Cd4SeSPo2 (Ama2)

Cd4SeSPo2 was derived from Cd2SPo (I-42d; itself a constructed crystal) by replacing 50% of the S by Se in an ordered pattern, then rearranging the Se and Po atoms into a pattern of space group Ama2.

Method
We optimised the atoms and lattice with plane-wave HSE06 in our DFT code, keeping the symmetry. For comparison we relaxed it with r2SCAN (our DFT code).

Computing times, on virtual CPUs of a shared AMD EPYC server
Method | k-points | One run
HSE06 (our DFT code) | 3×3×3 | 2.3 min on 8 CPUs
r2SCAN (our DFT code) | 3×3×3 | 2.3 min on 2 CPUs
r2SCAN+D3(BJ)+SOC (our DFT code) | 3×3×3 | 3.1 min on 8 CPUs
HISS (our DFT code) | 2×2×2 | 2 min on 4 CPUs
One run is the wall time to compute the 16-atom cell from scratch, at fixed geometry with those k-points, plus any analysis of its bands, orbitals and charges, which differs between methods.

The formation energy's elemental references include the S8 molecule. Spin-orbit coupling splits the 6p bands of Po by 2 eV or more, so the gaps, masses and densities of states of a method without it are rough.

Structure
The crystal is orthorhombic (Ama2). Its primitive cell in extended XYZ format, in Å:
16
Lattice="3.1991 3.1991 -6.3436 3.1991 3.1991 6.3436 6.3881 -6.3881 0" pbc="T T T"
Se 6.396 3.202 -3.159
Se 9.59 0.008 -3.159
Po 9.59 0.008 3.147
Po 6.396 3.202 3.147
Po 6.388 6.388 0
Po 6.403 0.015 0
S 3.224 3.224 0.004
S 9.567 3.179 0.004
Cd 4.664 4.664 -1.639
Cd 4.636 -1.752 -1.455
Cd 4.556 1.653 1.551
Cd 7.939 -1.352 -4.792
Cd 1.757 1.757 -1.455
Cd 8.127 1.739 -1.639
Cd 8.041 -1.832 1.551
Cd 5.036 1.551 -4.792

Properties
Property | HSE06 | r2SCAN
Band gap (eV) | 0.46 | 0.14
Formation energy (eV/atom) | −0.561 | −0.542
Volume per atom (Å³) | 32.41 | 32.31

PBEsol in our DFT code disagrees on the formation energy, giving −0.360 eV/atom. The hybrid HISS in our DFT code disagrees on the band gap, giving 0.77 eV. r2SCAN-L in the program VASP has no result, as it failed a test of convergence.

Stability
At 0 K, PBEsol in our DFT code finds no imaginary vibration at the zone centre. In HSE06 another ordering, of space group C2, lies 11 meV/atom lower.